Relaxed structures from a DFT study of interstitial N in InGaZnO4 (P2/m)

They can include metastable forms and reference structures, such as a clean host or a free molecule. Learned potentials proposed many of the starting structures, and made any amorphous part.

A periodic cell (Ga24In24NO96Zn24, charge +2, net moment 1 μB), relaxed in HSE06:
169
Lattice="-9.4983 3.2922 -8.6329 -2.0037 -9.8765 8.6329 -7.7547 6.5843 8.6329" pbc="T T T"
O -11.421 4.892 -5.452
O -8.617 3.288 -5.283
In -7.612 1.641 -4.288
In -10.437 -0.083 -4.172
In -10.451 3.364 -4.188
O -6.598 -0.017 -3.297
O -12.367 3.306 -3.329
O -9.503 -1.712 -3.154
O -9.569 1.645 -3.185
Zn -12.442 6.59 -1.364
Zn -12.45 -0.009 -1.288
Zn -6.67 -0.017 -1.308
Zn -12.446 3.295 -1.299
Zn -6.694 3.282 -1.304
Ga -15.286 8.233 -1.295
Ga -9.55 -1.666 -1.201
Ga -9.554 1.633 -1.218
Ga -3.798 1.615 -1.235
Ga -9.555 4.958 -1.209
O -10.466 -0.015 -1.09
O -10.46 3.294 -1.058
O -10.471 -3.306 -1.027
O -7.701 -1.645 -0.886
O -4.653 -0.093 -0.893
O -7.706 1.621 -0.935
O -13.456 4.947 -0.932
O -9.527 -4.927 0.925
O -9.569 -1.633 0.915
Ga -1.604 -1.643 0.859
O -0.917 0.056 0.922
O -9.558 1.627 0.898
O -15.285 4.934 0.917
O -9.55 4.932 0.929
O -15.296 8.233 0.945
O -12.572 0.053 0.964
O -3.764 1.618 0.956
O -12.574 3.23 0.969
O -6.792 3.279 1.027
O -12.545 -3.282 1.051
O -6.783 -3.29 1.063
O -6.789 0.003 1.059
O -12.55 6.58 1.069
Ga -13.457 -1.638 1.23
Ga -7.722 -1.641 1.249
Ga -7.716 1.651 1.234
Ga -13.448 4.928 1.2
Ga -7.698 -4.944 1.253
Zn -10.569 -3.294 1.32
Zn -10.587 0.001 1.342
Zn -10.57 3.281 1.279
Zn -10.481 -6.563 1.373
Zn -4.869 0.107 1.447
Ga -13.455 1.638 1.4
Zn -16.23 6.569 1.382
Zn -4.862 -3.393 1.463
O -3.387 -1.655 1.631
N -2.962 -1.658 2.918
O -1.646 -1.645 2.957
O -7.732 -4.967 3.195
O -13.443 -1.61 3.175
O -7.776 -1.645 3.175
O -7.752 1.671 3.173
O -13.455 4.91 3.153
O -7.682 4.935 3.158
O -13.466 8.253 3.183
O -10.621 -3.294 3.306
O -10.665 0.018 3.318
O -13.467 1.633 3.258
O -16.32 3.28 3.314
O -10.631 3.288 3.261
O -4.854 3.278 3.289
O -10.593 6.609 3.268
O -4.949 -3.31 3.413
O -4.949 0.002 3.396
O -16.347 6.572 3.364
In -9.603 4.947 4.195
In -12.512 6.604 4.201
In -9.639 -4.937 4.328
In -3.891 -4.933 4.326
In -12.516 -3.276 4.285
In -6.846 -3.319 4.316
In -15.38 -1.645 4.274
In -9.67 -1.64 4.319
In -6.851 0.027 4.301
In -3.893 1.635 4.298
In -9.669 1.665 4.299
In -12.512 3.292 4.281
In -6.749 3.29 4.301
In -15.347 4.918 4.337
In -6.758 -6.59 4.355
In -12.515 -0.002 4.406
In -15.396 1.646 4.391
In -4.114 -1.648 4.801
O -8.662 -6.589 5.343
O -2.894 -6.574 5.306
O -14.406 -3.3 5.286
O -8.711 -3.295 5.333
O -2.864 -3.308 5.309
O -14.423 -0.017 5.347
O -8.726 0.03 5.319
O -8.679 3.319 5.279
O -11.551 4.954 5.321
O -17.316 1.649 5.438
O -5.828 1.646 5.445
O -14.363 3.297 5.367
O -5.823 -8.283 5.459
O -5.832 -4.953 5.479
O -11.546 -4.884 5.48
O -11.576 -1.646 5.463
O -6.088 -1.644 5.485
O -11.578 1.709 5.482
Ga -11.57 4.948 7.143
O -4.033 -1.646 7.246
Zn -8.645 3.216 7.225
Zn -8.635 6.671 7.226
Zn -2.943 -6.571 7.294
Zn -8.713 -3.291 7.316
Zn -14.446 0.003 7.337
Zn -8.712 0 7.303
Ga -5.821 -4.956 7.409
Ga -11.56 -1.626 7.412
Ga -5.884 -1.646 7.444
Ga -17.293 1.652 7.387
Ga -11.554 1.683 7.426
Ga -5.809 1.651 7.38
Zn -14.421 3.309 7.356
O -18.183 -0.004 7.545
O -6.696 3.311 7.542
O -6.714 -6.626 7.623
O -12.48 -3.275 7.62
O -6.748 -3.316 7.643
O -12.46 0.039 7.597
O -6.75 0.025 7.63
O -3.964 -8.222 7.691
O -9.715 -4.942 7.726
O -3.971 -4.945 7.712
O -15.463 -1.654 7.711
O -9.717 -1.639 7.713
O -15.45 1.665 7.702
O -9.719 1.653 7.72
O -12.399 3.397 7.746
O -9.768 4.944 7.656
O -5.726 -1.643 9.5
O -5.797 -4.945 9.567
O -11.546 -1.623 9.554
O -11.526 1.664 9.604
O -8.67 3.247 9.571
O -8.798 -3.283 9.685
O -14.538 0.003 9.663
O -8.785 0 9.702
Ga -9.696 -4.939 9.846
Ga -3.922 -8.226 9.876
Zn -6.812 -6.59 9.937
Zn -12.569 -3.276 9.909
Zn -6.816 -3.292 9.938
Ga -15.455 -1.645 9.856
Ga -9.704 -1.641 9.873
Ga -9.669 1.649 9.885
Zn -12.564 -0.001 9.976
Zn -6.805 0.002 9.953
O -9.71 -1.641 11.82
O -9.67 1.693 11.826
O -6.835 -3.264 11.924
O -12.624 0.003 11.962
In -8.745 -3.29 12.913
In -11.635 -1.64 12.945
In -8.75 -0.011 12.92
O -10.66 -3.307 13.912
O -7.798 -4.934 14.031

A periodic cell (Ga24In24NO96Zn24, net moment 1 μB), relaxed in HSE06:
169
Lattice="-9.4983 3.2922 -8.6329 -2.0037 -9.8765 8.6329 -7.7547 6.5843 8.6329" pbc="T T T"
O -11.447 4.934 -5.447
O -8.601 3.301 -5.319
In -10.498 0.014 -4.302
In -7.62 1.659 -4.308
In -10.498 3.3 -4.303
O -6.652 0.012 -3.297
O -12.405 3.302 -3.303
O -9.564 -1.635 -3.171
O -9.548 1.656 -3.175
Zn -12.435 -0.009 -1.332
Zn -6.684 -0.017 -1.311
Zn -12.443 3.307 -1.332
Zn -6.697 3.295 -1.323
Zn -12.437 6.616 -1.328
Ga -9.539 -1.653 -1.232
Ga -9.551 1.65 -1.239
Ga -3.802 1.63 -1.24
Ga -9.558 4.952 -1.239
Ga -15.283 8.248 -1.246
O -10.452 -3.298 -1.041
O -10.46 0 -1.023
O -4.698 -0.026 -1.049
O -10.467 3.297 -1.033
O -7.694 -1.672 -0.929
O -13.455 1.646 -0.921
O -7.708 1.639 -0.922
O -13.462 4.955 -0.927
O -9.525 -4.937 0.923
O -9.535 -1.648 0.927
O -3.791 1.644 0.925
O -9.538 1.651 0.936
O -15.316 4.941 0.907
O -9.556 4.944 0.92
O -15.27 8.244 0.932
O -12.533 -3.311 1.006
O -3.769 -1.632 0.98
O -6.782 -0.008 1.031
O -1.031 -0.003 1.039
O -6.796 3.297 1.032
O -12.531 6.612 1.011
O -6.786 -3.298 1.072
O -12.552 -0.016 1.063
O -12.557 3.312 1.062
Ga -13.47 -1.674 1.165
Ga -7.692 -1.657 1.245
Ga -13.485 1.646 1.153
Ga -7.689 1.641 1.217
Ga -13.467 4.975 1.177
Zn -10.551 -6.581 1.325
Ga -7.686 -4.935 1.254
Zn -10.556 -3.296 1.321
Zn -4.81 -3.262 1.347
Ga -1.941 -1.637 1.286
Zn -10.558 -0.002 1.293
Zn -4.803 -0.004 1.323
Zn -10.566 3.295 1.302
Zn -16.287 6.608 1.336
O -13.511 -1.729 3.114
O -13.572 1.65 3.066
O -13.506 5.025 3.128
O -7.708 -4.933 3.205
O -7.704 -1.645 3.189
O -1.951 -1.623 3.234
O -7.668 1.64 3.168
O -7.72 4.935 3.182
O -13.448 8.236 3.199
O -10.618 -3.281 3.309
O -4.853 -3.298 3.329
O -10.622 0.023 3.296
O -4.847 -0.001 3.313
O -16.367 3.303 3.322
O -10.626 3.266 3.304
O -4.859 3.283 3.291
O -16.35 6.606 3.332
O -10.619 6.566 3.33
In -12.604 -0.072 4.059
In -12.608 3.366 4.074
In -6.755 -6.58 4.317
In -9.631 -4.929 4.317
In -3.877 -4.943 4.328
In -12.513 -3.303 4.324
In -6.762 -3.29 4.323
In -15.417 -1.661 4.3
In -9.644 -1.633 4.323
In -3.874 -1.647 4.321
In -6.73 -0.014 4.321
In -15.404 1.646 4.318
In -9.54 1.642 4.255
In -3.877 1.645 4.308
In -6.741 3.3 4.304
In -9.65 4.92 4.337
In -15.415 4.963 4.333
In -12.513 6.597 4.338
O -8.655 -6.575 5.325
O -2.907 -6.588 5.338
O -14.415 -3.295 5.314
O -8.671 -3.282 5.319
O -2.903 -3.292 5.331
O -14.426 -0.039 5.253
O -8.609 -0.028 5.309
O -12.255 1.641 5.31
O -14.422 3.332 5.273
O -8.609 3.313 5.313
O -5.81 -8.232 5.45
O -11.56 -4.936 5.446
O -5.808 -4.943 5.442
O -5.788 -1.656 5.445
O -11.606 -1.603 5.394
O -5.798 1.655 5.435
O -11.603 4.891 5.413
O -17.307 1.638 5.451
N -11.036 1.642 5.846
Zn -14.396 0.024 7.24
Zn -2.936 -6.605 7.319
Zn -8.72 -3.275 7.313
Ga -11.563 -1.618 7.346
Zn -8.678 0.005 7.296
Zn -14.4 3.276 7.259
Zn -8.664 3.292 7.298
Zn -8.697 6.56 7.327
Ga -5.827 -4.944 7.38
Ga -5.823 -1.651 7.386
Ga -17.286 1.644 7.398
Ga -5.815 1.657 7.379
Ga -11.557 4.907 7.36
O -6.721 -6.601 7.584
O -12.457 -3.269 7.562
O -6.736 -3.3 7.554
O -18.212 0.004 7.593
O -6.708 0.008 7.56
O -6.694 3.316 7.589
O -3.966 -8.249 7.699
O -9.722 -4.937 7.699
O -3.971 -4.942 7.702
O -15.445 -1.605 7.685
O -9.732 -1.615 7.675
O -12.456 0.005 7.693
O -15.437 1.645 7.682
Ga -11.44 1.646 7.725
O -12.454 3.285 7.701
O -9.722 4.905 7.694
O -9.518 1.652 7.952
O -5.822 -4.936 9.524
O -5.838 -1.656 9.488
O -11.533 -1.668 9.607
O -8.812 -3.293 9.659
O -14.537 0.014 9.713
O -11.485 1.643 9.668
O -8.77 -0.058 9.784
O -8.754 3.346 9.797
Ga -3.951 -8.24 9.872
Zn -6.822 -6.588 9.935
Ga -9.717 -4.938 9.875
Zn -6.837 -3.294 9.949
Ga -9.71 -1.659 9.927
Ga -15.439 -1.622 9.881
Zn -12.566 -3.289 9.975
Zn -12.562 -0.034 9.98
Zn -6.806 -0.01 9.97
Ga -9.592 1.646 9.952
O -6.891 -3.293 11.927
O -9.721 -1.668 11.87
O -9.682 1.648 11.873
O -12.603 -0.008 11.964
In -8.775 -3.302 12.964
In -11.639 -1.659 12.972
In -8.759 -0.009 12.972
O -10.674 -3.314 13.972
O -7.812 -4.936 14.07

A periodic cell (Ga24In24NO96Zn24, charge +2, net moment 1 μB), relaxed in DD-r2SCAN (24.7% exact exchange):
169
Lattice="-9.4467 3.2725 -8.5453 -1.9887 -9.8174 8.5453 -7.7065 6.545 8.5453" pbc="T T T"
O -11.353 4.859 -5.397
O -8.563 3.264 -5.232
In -7.564 1.629 -4.239
In -10.374 -0.08 -4.129
In -10.388 3.339 -4.146
O -6.553 -0.019 -3.255
O -12.291 3.282 -3.29
O -9.446 -1.703 -3.117
O -9.507 1.634 -3.145
Zn -12.373 -0.01 -1.267
Zn -6.622 -0.02 -1.28
Zn -12.368 3.27 -1.277
Zn -6.649 3.261 -1.279
Zn -12.365 6.546 -1.34
Ga -15.195 8.181 -1.267
Ga -9.493 -1.657 -1.182
Ga -9.494 1.621 -1.198
Ga -3.774 1.603 -1.209
Ga -9.498 4.926 -1.191
O -10.402 -0.016 -1.073
O -10.408 -3.287 -1.009
O -10.395 3.272 -1.041
O -7.654 -1.637 -0.877
O -4.617 -0.099 -0.866
O -7.657 1.608 -0.923
O -13.375 4.913 -0.921
O -9.464 -4.897 0.919
O -9.508 -1.623 0.91
Ga -1.579 -1.635 0.86
O -0.907 0.055 0.916
O -9.496 1.615 0.894
O -15.189 4.899 0.912
O -9.488 4.9 0.928
O -15.202 8.181 0.936
O -12.469 -3.262 1.04
O -6.743 0 1.05
O -12.496 0.052 0.953
O -3.737 1.607 0.953
O -12.498 3.206 0.96
O -6.748 3.257 1.017
O -6.737 -3.27 1.053
O -12.474 6.536 1.061
Ga -7.644 -4.915 1.238
Ga -13.373 -1.628 1.217
Ga -7.672 -1.633 1.234
Ga -7.663 1.637 1.22
Ga -13.363 4.894 1.186
Zn -10.504 -3.274 1.301
Zn -10.524 0 1.324
Zn -10.506 3.258 1.26
Zn -10.414 -6.524 1.353
Zn -4.82 -3.356 1.435
Zn -4.826 0.086 1.42
Ga -13.374 1.625 1.384
Zn -16.13 6.524 1.364
O -3.358 -1.646 1.607
N -2.938 -1.649 2.894
O -1.621 -1.638 2.934
O -13.358 -1.601 3.145
O -7.728 -1.637 3.143
O -7.701 1.659 3.143
O -13.372 4.876 3.122
O -7.629 4.902 3.129
O -7.68 -4.94 3.162
O -13.384 1.62 3.229
O -10.565 3.265 3.227
O -10.526 6.569 3.235
O -13.383 8.203 3.15
O -10.555 -3.276 3.271
O -10.601 0.017 3.286
O -16.219 3.257 3.284
O -4.821 3.255 3.258
O -16.245 6.53 3.33
O -4.912 -3.282 3.376
O -4.912 -0.01 3.36
In -12.438 -3.26 4.245
In -15.285 -1.638 4.236
In -12.433 3.269 4.241
In -9.542 4.915 4.153
In -12.433 6.562 4.159
In -6.713 -6.553 4.316
In -9.578 -4.91 4.286
In -3.862 -4.903 4.281
In -6.802 -3.301 4.273
In -9.61 -1.632 4.28
In -6.807 0.024 4.258
In -3.864 1.62 4.255
In -9.608 1.653 4.26
In -6.704 3.267 4.265
In -15.252 4.886 4.3
In -12.438 -0.003 4.37
In -15.3 1.634 4.356
In -4.092 -1.641 4.768
O -14.317 -3.285 5.238
O -8.624 3.298 5.233
O -8.606 -6.55 5.296
O -2.872 -6.535 5.259
O -8.657 -3.278 5.285
O -2.84 -3.288 5.26
O -14.335 -0.022 5.304
O -8.672 0.029 5.273
O -14.27 3.276 5.325
O -11.477 4.923 5.273
O -5.785 -8.239 5.413
O -11.474 -4.857 5.428
O -5.792 -4.921 5.427
O -11.504 -1.64 5.416
O -6.059 -1.636 5.439
O -17.212 1.638 5.392
O -5.788 1.629 5.396
O -11.506 1.7 5.439
Ga -11.489 4.916 7.081
Zn -2.918 -6.532 7.232
O -4.011 -1.639 7.178
Zn -8.655 -0.003 7.241
Zn -8.586 3.194 7.164
Zn -8.575 6.629 7.165
Ga -5.783 -4.928 7.342
Zn -8.655 -3.275 7.251
Ga -11.488 -1.619 7.347
Zn -14.353 -0.001 7.277
Ga -17.187 1.641 7.324
Ga -5.769 1.636 7.315
Zn -14.325 3.289 7.298
Ga -5.852 -1.64 7.378
Ga -11.482 1.671 7.366
O -6.667 -6.588 7.55
O -12.401 -3.259 7.55
O -18.069 -0.006 7.48
O -12.38 0.037 7.528
O -6.649 3.286 7.474
O -3.935 -8.174 7.616
O -9.654 -4.916 7.65
O -3.944 -4.915 7.635
O -6.705 -3.301 7.574
O -15.365 -1.649 7.637
O -9.655 -1.632 7.638
O -6.707 0.023 7.562
O -9.657 1.641 7.648
O -15.353 1.654 7.626
O -9.699 4.912 7.582
O -12.314 3.38 7.687
O -5.686 -1.637 9.41
O -5.755 -4.918 9.478
O -11.471 -1.615 9.463
O -11.451 1.652 9.515
O -8.611 3.223 9.477
O -8.74 -3.267 9.589
O -14.446 0.001 9.565
O -8.727 -0.004 9.607
Ga -9.63 -4.913 9.747
Ga -3.889 -8.177 9.772
Zn -6.767 -6.555 9.834
Zn -12.489 -3.259 9.805
Zn -6.772 -3.276 9.837
Ga -15.355 -1.637 9.754
Ga -9.639 -1.635 9.774
Ga -9.603 1.635 9.783
Zn -12.485 -0.001 9.872
Zn -6.76 -0.002 9.852
O -9.645 -1.634 11.703
O -9.605 1.682 11.707
O -6.786 -3.245 11.807
O -12.543 0.001 11.843
In -8.685 -3.273 12.788
In -11.559 -1.631 12.821
In -8.69 -0.012 12.793
O -10.59 -3.291 13.779
O -7.743 -4.908 13.899

A periodic cell (Ga24In24NO96Zn24, net moment 1 μB), relaxed in DD-r2SCAN (24.7% exact exchange):
169
Lattice="-9.4467 3.2725 -8.5453 -1.9887 -9.8174 8.5453 -7.7065 6.545 8.5453" pbc="T T T"
O -11.383 4.905 -5.398
O -8.555 3.282 -5.272
In -10.439 0.015 -4.261
In -7.578 1.65 -4.268
In -10.44 3.28 -4.264
O -6.616 0.013 -3.262
O -12.334 3.282 -3.269
O -9.511 -1.624 -3.137
O -9.496 1.647 -3.143
Zn -12.364 -0.009 -1.312
Zn -6.645 -0.018 -1.292
Zn -12.372 3.287 -1.313
Zn -6.658 3.276 -1.305
Zn -12.365 6.576 -1.309
Ga -9.487 -1.643 -1.216
Ga -9.499 1.64 -1.225
Ga -3.783 1.62 -1.224
Ga -9.506 4.922 -1.223
Ga -15.197 8.198 -1.229
O -10.393 -3.278 -1.029
O -10.4 0.001 -1.011
O -4.671 -0.027 -1.037
O -10.408 3.276 -1.021
O -7.652 -1.663 -0.923
O -13.381 1.636 -0.917
O -7.667 1.629 -0.917
O -13.387 4.925 -0.922
O -9.469 -4.907 0.913
O -9.479 -1.639 0.916
O -9.48 1.641 0.929
O -3.768 1.634 0.914
O -15.226 4.91 0.897
O -9.5 4.914 0.909
O -15.18 8.195 0.92
O -12.461 -3.291 0.99
O -3.747 -1.624 0.962
O -12.481 -0.016 1.046
O -6.742 -0.01 1.012
O -1.026 -0.004 1.022
O -12.486 3.292 1.046
O -6.757 3.278 1.013
O -12.459 6.571 0.995
O -6.745 -3.278 1.053
Ga -13.407 1.636 1.137
Ga -7.64 -4.905 1.231
Ga -13.392 -1.665 1.15
Ga -7.645 -1.648 1.223
Ga -7.64 1.631 1.193
Ga -13.389 4.945 1.162
Zn -10.493 -6.542 1.3
Zn -10.497 -3.276 1.298
Zn -4.783 -3.245 1.327
Ga -1.929 -1.628 1.261
Zn -10.499 -0.002 1.27
Zn -4.777 -0.005 1.298
Zn -10.508 3.275 1.277
Zn -16.194 6.568 1.311
O -13.497 1.639 3.033
O -13.431 -1.72 3.08
O -7.614 1.63 3.127
O -7.675 4.905 3.144
O -13.428 4.995 3.094
O -7.663 -4.904 3.165
O -7.658 -1.635 3.151
O -1.94 -1.613 3.193
O -13.369 8.187 3.16
O -10.556 -3.26 3.271
O -4.824 -3.278 3.291
O -10.561 0.022 3.256
O -4.817 -0.003 3.272
O -10.565 3.247 3.264
O -16.271 3.283 3.284
O -4.83 3.262 3.251
O -10.557 6.525 3.291
O -16.255 6.567 3.291
In -12.53 -0.07 4.022
In -12.534 3.343 4.037
In -9.48 1.632 4.193
In -6.715 -6.542 4.27
In -9.574 -4.899 4.27
In -3.853 -4.914 4.282
In -12.44 -3.282 4.281
In -6.722 -3.271 4.277
In -15.326 -1.652 4.254
In -9.588 -1.622 4.277
In -3.85 -1.637 4.275
In -6.689 -0.015 4.273
In -15.314 1.636 4.277
In -3.853 1.635 4.261
In -6.7 3.28 4.258
In -15.325 4.933 4.287
In -9.593 4.888 4.291
In -12.44 6.556 4.292
O -14.344 -0.041 5.204
O -14.34 3.314 5.223
O -2.889 -6.55 5.285
O -8.604 -6.536 5.272
O -14.331 -3.276 5.262
O -8.619 -3.262 5.267
O -2.884 -3.272 5.278
O -11.537 -1.591 5.344
O -8.558 -0.025 5.253
O -12.187 1.631 5.257
O -8.558 3.288 5.258
O -5.776 -8.184 5.395
O -11.492 -4.907 5.391
O -5.774 -4.914 5.386
O -5.754 -1.646 5.389
O -17.208 1.627 5.398
O -5.762 1.644 5.379
O -11.535 4.859 5.361
N -10.962 1.631 5.783
Zn -2.916 -6.565 7.25
Zn -8.665 -3.256 7.245
Zn -14.308 0.025 7.175
Zn -8.624 0.005 7.225
Zn -14.311 3.255 7.193
Zn -8.61 3.27 7.227
Ga -5.792 -4.915 7.307
Ga -11.496 -1.608 7.281
Ga -5.79 -1.642 7.313
Ga -17.187 1.634 7.328
Ga -5.781 1.646 7.307
Ga -11.489 4.876 7.293
Zn -8.642 6.52 7.259
O -6.679 -6.561 7.508
O -6.695 -3.281 7.477
O -12.383 -3.25 7.487
O -18.105 0.003 7.518
O -6.667 0.007 7.484
O -6.653 3.295 7.514
O -3.942 -8.2 7.618
O -9.665 -4.907 7.617
O -3.948 -4.913 7.618
O -15.354 -1.595 7.607
O -9.673 -1.604 7.597
O -12.377 0.01 7.614
O -15.348 1.635 7.603
Ga -11.371 1.635 7.648
O -12.376 3.259 7.621
O -9.663 4.873 7.615
O -9.463 1.642 7.87
O -5.783 -4.907 9.427
O -5.8 -1.647 9.39
O -11.463 -1.658 9.502
O -8.758 -3.274 9.555
O -14.447 0.015 9.607
O -11.412 1.633 9.578
O -8.715 -0.059 9.68
O -8.699 3.325 9.693
Ga -3.924 -8.191 9.764
Zn -6.781 -6.548 9.824
Ga -9.656 -4.909 9.766
Zn -6.796 -3.274 9.839
Ga -15.343 -1.613 9.771
Ga -9.649 -1.649 9.814
Ga -9.529 1.636 9.85
Zn -12.492 -3.27 9.863
Zn -12.487 -0.032 9.872
Zn -6.764 -0.01 9.859
O -9.661 -1.659 11.743
O -6.847 -3.274 11.802
O -12.526 -0.009 11.838
O -9.62 1.637 11.752
In -8.72 -3.283 12.83
In -11.567 -1.651 12.839
In -8.703 -0.011 12.839
O -10.608 -3.297 13.832
O -7.763 -4.908 13.929

A periodic cell (Ga24In24NO96Zn24, charge +2, net moment 1 μB), relaxed in r2SCAN:
169
Lattice="-9.5138 3.2959 -8.5977 -2.0024 -9.8877 8.5977 -7.7605 6.5918 8.5977" pbc="T T T"
O -11.434 4.893 -5.435
O -8.623 3.286 -5.27
In -7.617 1.64 -4.262
In -10.448 -0.081 -4.152
In -10.461 3.363 -4.171
O -6.599 -0.019 -3.266
O -12.378 3.308 -3.303
O -9.574 1.646 -3.16
O -9.512 -1.717 -3.133
Zn -12.463 -0.008 -1.272
Zn -6.669 -0.02 -1.284
Zn -12.457 3.293 -1.282
Zn -6.698 3.285 -1.282
Zn -12.452 6.592 -1.348
Ga -15.302 8.239 -1.272
Ga -9.563 -1.669 -1.186
Ga -9.564 1.632 -1.201
Ga -3.802 1.614 -1.21
Ga -9.566 4.962 -1.195
O -10.481 -0.016 -1.075
O -10.487 -3.311 -1.008
O -10.475 3.296 -1.041
O -7.708 -1.648 -0.879
O -4.655 -0.103 -0.86
O -7.709 1.619 -0.926
O -13.466 4.949 -0.924
O -9.535 -4.933 0.923
O -9.58 -1.634 0.915
Ga -1.587 -1.647 0.859
O -0.906 0.056 0.913
O -9.567 1.626 0.899
O -15.3 4.936 0.915
O -9.559 4.935 0.932
O -15.312 8.238 0.936
O -12.552 -3.286 1.043
O -12.58 0.055 0.951
O -3.767 1.619 0.954
O -12.582 3.227 0.959
O -6.791 3.282 1.017
O -6.781 -3.295 1.054
O -6.787 0.001 1.05
O -12.557 6.583 1.067
Ga -7.697 -4.952 1.241
Ga -13.467 -1.639 1.221
Ga -7.727 -1.644 1.238
Ga -7.717 1.65 1.223
Ga -13.457 4.929 1.191
Zn -10.579 -3.299 1.306
Zn -10.599 0 1.33
Zn -10.581 3.281 1.266
Zn -10.486 -6.573 1.359
Zn -4.855 -3.381 1.438
Zn -4.86 0.086 1.422
Ga -13.466 1.637 1.393
Zn -16.242 6.572 1.371
O -3.382 -1.66 1.608
N -2.955 -1.666 2.915
O -1.621 -1.65 2.948
O -13.467 4.91 3.139
O -7.683 4.937 3.147
O -7.735 -4.978 3.178
O -13.452 -1.61 3.161
O -7.782 -1.649 3.158
O -7.756 1.673 3.158
O -10.64 3.289 3.241
O -10.599 6.617 3.25
O -13.479 8.263 3.168
O -10.628 -3.3 3.284
O -10.677 0.017 3.3
O -13.479 1.631 3.251
O -16.331 3.281 3.297
O -4.856 3.277 3.27
O -16.359 6.577 3.345
O -4.946 -3.302 3.389
O -4.945 -0.016 3.372
In -9.61 4.951 4.182
In -12.521 6.609 4.184
In -6.761 -6.6 4.345
In -9.646 -4.945 4.312
In -3.89 -4.937 4.305
In -12.527 -3.283 4.268
In -6.85 -3.325 4.296
In -15.393 -1.65 4.26
In -9.678 -1.644 4.305
In -6.855 0.025 4.28
In -3.891 1.63 4.277
In -9.676 1.665 4.286
In -12.521 3.293 4.27
In -6.751 3.29 4.293
In -15.359 4.921 4.328
In -12.525 -0.003 4.4
In -15.408 1.645 4.383
In -4.12 -1.652 4.797
O -8.667 -6.596 5.337
O -2.892 -6.58 5.297
O -14.418 -3.309 5.275
O -8.718 -3.301 5.324
O -2.861 -3.314 5.301
O -14.438 -0.023 5.344
O -8.733 0.029 5.311
O -8.684 3.32 5.271
O -11.558 4.959 5.307
O -5.826 1.637 5.43
O -17.333 1.651 5.428
O -14.371 3.299 5.367
O -5.826 -8.299 5.451
O -5.831 -4.954 5.463
O -11.554 -4.89 5.464
O -11.584 -1.654 5.452
O -6.107 -1.648 5.474
O -11.586 1.713 5.477
Ga -11.572 4.951 7.13
O -4.037 -1.65 7.215
Zn -8.645 3.214 7.211
Zn -8.633 6.679 7.212
Zn -2.938 -6.577 7.277
Zn -8.716 -3.297 7.298
Zn -14.455 -0.002 7.325
Zn -8.714 -0.003 7.287
Zn -14.426 3.313 7.347
Ga -5.824 -4.963 7.391
Ga -5.893 -1.651 7.423
Ga -11.57 -1.631 7.395
Ga -5.81 1.648 7.362
Ga -17.309 1.653 7.371
Ga -11.564 1.683 7.416
O -18.199 -0.006 7.528
O -6.698 3.309 7.52
O -6.719 -6.634 7.601
O -12.495 -3.281 7.602
O -6.757 -3.323 7.627
O -12.473 0.037 7.578
O -6.758 0.023 7.615
O -9.764 4.946 7.621
O -3.96 -8.23 7.667
O -9.72 -4.949 7.697
O -3.968 -4.95 7.686
O -15.469 -1.663 7.685
O -9.719 -1.643 7.687
O -15.459 1.666 7.676
O -9.722 1.65 7.699
O -12.406 3.407 7.746
O -5.799 -4.954 9.533
O -11.554 -1.626 9.519
O -5.726 -1.648 9.467
O -8.663 3.245 9.528
O -8.797 -3.289 9.644
O -14.542 -0.001 9.617
O -11.535 1.662 9.571
O -8.783 -0.003 9.663
Ga -3.916 -8.236 9.826
Ga -9.697 -4.947 9.804
Ga -15.462 -1.651 9.812
Ga -9.706 -1.646 9.83
Ga -9.67 1.647 9.838
Zn -6.815 -6.602 9.891
Zn -12.577 -3.282 9.864
Zn -6.819 -3.299 9.894
Zn -12.574 -0.003 9.931
Zn -6.805 -0.001 9.91
O -9.714 -1.646 11.772
O -9.673 1.696 11.775
O -6.833 -3.268 11.872
O -12.632 0.001 11.909
In -8.745 -3.296 12.867
In -11.64 -1.643 12.901
In -8.751 -0.012 12.868
O -10.663 -3.314 13.871
O -7.795 -4.943 13.986
